Relaxed crystal structures

ThTi2O6 (P-31m), relaxed in r2SCAN:
{"group": "P-31m", "cell": {"a": 5.111, "c": 4.992}, "sites": [["Ti", "2c", "1/3", "2/3", 0], ["Th", "1b", 0, 0, 0.5], ["O", "6k", 0.3651, 0, 0.2166]]}
